Relaxed point defects in Ta3Ge (I-4)

Each is one defect in a periodic cell, named by the atoms that it adds and removes. Nearby atoms may have rearranged, and its site needn't be the most stable one. Unless it was free, the lattice is the bulk crystal's, which may come from another functional.

One interstitial He atom (Ge4HeTa12), relaxed in r2SCAN with the lattice free:
17
Lattice="0 0.0003 -5.2591 -5.1593 5.1602 -7.8884 5.1594 5.1603 -7.8887" pbc="T T T"
Ta -2.067 8.16 -17.191
Ta -0.97 9.286 -14.764
Ta 4.028 6.118 -14.391
Ge 0.17 7.358 -13.156
Ta 2.903 7.215 -11.963
Ge 2.102 4.977 -10.739
Ge -2.211 5.427 -10.739
He 5.105 5.203 -10.631
Ta -0.155 3.683 -10.523
Ta 0.047 6.721 -10.523
Ta -4.138 4.285 -9.131
Ta 1.464 5.101 -8.114
Ta -1.573 5.302 -8.114
Ge -0.279 3.045 -7.897
Ta 1.959 2.244 -6.673
Ta -3.012 3.189 -6.704
Ta 0.862 1.118 -4.247
